Relaxed crystal structures

CsIn3Br6 (Pnnm), relaxed in r2SCAN+rVV10:
{"group": "Pnnm", "cell": {"a": 7.216, "b": 9.642, "c": 10.203}, "sites": [["Cs", "2a", 0, 0, 0], ["In", "2b", 0, 0, 0.5], ["In", "4f", 0, 0.5, 0.2447], ["Br", "4g", 0.1726, 0.3562, 0], ["Br", "8h", 0.1344, 0.1697, 0.3171]]}

Rh4CuIn5 (P4/m), relaxed in r2SCAN+rVV10:
{"group": "P4/m", "cell": {"a": 7.207, "c": 3.136}, "sites": [["Cu", "1a", 0, 0, 0], ["Rh", "4j", 0.1986, 0.3987, 0], ["In", "1d", 0.5, 0.5, 0.5], ["In", "4k", 0.3, 0.1004, 0.5]]}

LiRh4In5 (P4/m), relaxed in r2SCAN+rVV10:
{"group": "P4/m", "cell": {"a": 7.371, "c": 3.087}, "sites": [["Li", "1a", 0, 0, 0], ["Rh", "4j", 0.2049, 0.3741, 0], ["In", "1d", 0.5, 0.5, 0.5], ["In", "4k", 0.3213, 0.0979, 0.5]]}

LiRh4In5 (C2/m), relaxed in r2SCAN+rVV10:
{"group": "C2/m", "cell": {"a": 13.626, "b": 4.509, "c": 5.55, "beta": 106.03}, "sites": [["Li", "2a", 0, 0, 0], ["Rh", "4i", 0.2009, 0, 0.8024], ["Rh", "4i", 0.4022, 0, 0.6004], ["In", "2c", 0, 0, 0.5], ["In", "4i", 0.2012, 0, 0.304], ["In", "4i", 0.3989, 0, 0.0974]]}

Rh4AgIn5 (P4/m), relaxed in r2SCAN+rVV10:
{"group": "P4/m", "cell": {"a": 7.392, "c": 3.094}, "sites": [["Ag", "1a", 0, 0, 0], ["Rh", "4j", 0.2054, 0.3757, 0], ["In", "1d", 0.5, 0.5, 0.5], ["In", "4k", 0.3232, 0.0993, 0.5]]}

LiRh4InGa4 (P4/m), relaxed in r2SCAN+rVV10:
{"group": "P4/m", "cell": {"a": 7.057, "c": 2.911}, "sites": [["Li", "1a", 0, 0, 0], ["Rh", "4j", 0.1792, 0.361, 0], ["In", "1d", 0.5, 0.5, 0.5], ["Ga", "4k", 0.3305, 0.1111, 0.5]]}

LiRh8CuIn10 (P4/m), relaxed in r2SCAN+rVV10:
{"group": "P4/m", "cell": {"a": 7.237, "c": 6.266}, "sites": [["Li", "1a", 0, 0, 0], ["Cu", "1b", 0, 0, 0.5], ["Rh", "4j", 0.1998, 0.3909, 0], ["Rh", "4k", 0.1999, 0.3927, 0.5], ["In", "2h", 0.5, 0.5, 0.25], ["In", "8l", 0.3053, 0.1, 0.251]]}

LiRh4In5 (Cmmm), relaxed in r2SCAN+rVV10:
{"group": "Cmmm", "cell": {"a": 22.803, "b": 4.527, "c": 3.183}, "sites": [["Li", "2a", 0, 0, 0], ["Rh", "4g", 0.2024, 0, 0], ["Rh", "4g", 0.4011, 0, 0], ["In", "2c", 0.5, 0, 0.5], ["In", "4h", 0.102, 0, 0.5], ["In", "4h", 0.3012, 0, 0.5]]}

LiRh4In3Ga2 (Cmmm), relaxed in r2SCAN:
{"group": "Cmmm", "cell": {"a": 22.223, "b": 4.451, "c": 3.113}, "sites": [["Li", "2a", 0, 0, 0], ["Rh", "4g", 0.2075, 0, 0], ["Rh", "4g", 0.3906, 0, 0], ["In", "2c", 0.5, 0, 0.5], ["In", "4h", 0.1038, 0, 0.5], ["Ga", "4h", 0.2985, 0, 0.5]]}

RhPdAuIn2 (Cmmm), relaxed in r2SCAN+rVV10:
{"group": "Cmmm", "cell": {"a": 21.542, "b": 4.19, "c": 3.74}, "sites": [["Au", "2a", 0, 0, 0], ["Pd", "4g", 0.2026, 0, 0], ["Rh", "4g", 0.3975, 0, 0], ["Au", "2c", 0.5, 0, 0.5], ["In", "4h", 0.0984, 0, 0.5], ["In", "4h", 0.3027, 0, 0.5]]}

RhPdAuIn2 (Cmmm), relaxed in r2SCAN:
{"group": "Cmmm", "cell": {"a": 21.68, "b": 4.212, "c": 3.75}, "sites": [["Au", "2a", 0, 0, 0], ["Pd", "4g", 0.2028, 0, 0], ["Rh", "4g", 0.3973, 0, 0], ["Au", "2c", 0.5, 0, 0.5], ["In", "4h", 0.0984, 0, 0.5], ["In", "4h", 0.3028, 0, 0.5]]}

RhPdAuIn2 (Amm2), relaxed in r2SCAN+rVV10:
{"group": "Amm2", "cell": {"a": 3.415, "b": 4.386, "c": 22.587}, "sites": [["Au", "2a", 0, 0, 0], ["Rh", "2a", 0, 0, 0.1997], ["Rh", "2a", 0, 0, 0.3882], ["Pd", "2a", 0, 0, 0.5977], ["Pd", "2a", 0, 0, 0.7944], ["Au", "2b", 0.5, 0, 0.4926], ["In", "2b", 0.5, 0, 0.0997], ["In", "2b", 0.5, 0, 0.2957], ["In", "2b", 0.5, 0, 0.6952], ["In", "2b", 0.5, 0, 0.8979]]}

RhPdAuIn2 (Pmc21), relaxed in r2SCAN+rVV10:
{"group": "Pmc2_1", "cell": {"a": 3.144, "b": 4.626, "c": 23.258}, "sites": [["Rh", "2a", 0, 0.1466, 0], ["Rh", "2a", 0, 0.0525, 0.1928], ["Pd", "2a", 0, 0.3842, 0.5949], ["Pd", "2a", 0, 0.4579, 0.7926], ["Au", "2a", 0, 0.1926, 0.3949], ["Au", "2b", 0.5, 0.3025, 0.8946], ["In", "2b", 0.5, 0.048, 0.2918], ["In", "2b", 0.5, 0.1132, 0.0951], ["In", "2b", 0.5, 0.3539, 0.4949], ["In", "2b", 0.5, 0.4418, 0.6948]]}

RhPdAuIn2 (P2/m), relaxed in r2SCAN+rVV10:
{"group": "P2/m", "cell": {"a": 4.576, "b": 3.202, "c": 11.588, "beta": 96.06}, "sites": [["Au", "1a", 0, 0, 0], ["Au", "1e", 0.5, 0.5, 0], ["Pd", "2m", 0.6983, 0, 0.2107], ["In", "2n", 0.1915, 0.5, 0.2037], ["Rh", "2m", 0.2339, 0, 0.4008], ["In", "2n", 0.7328, 0.5, 0.4043]]}
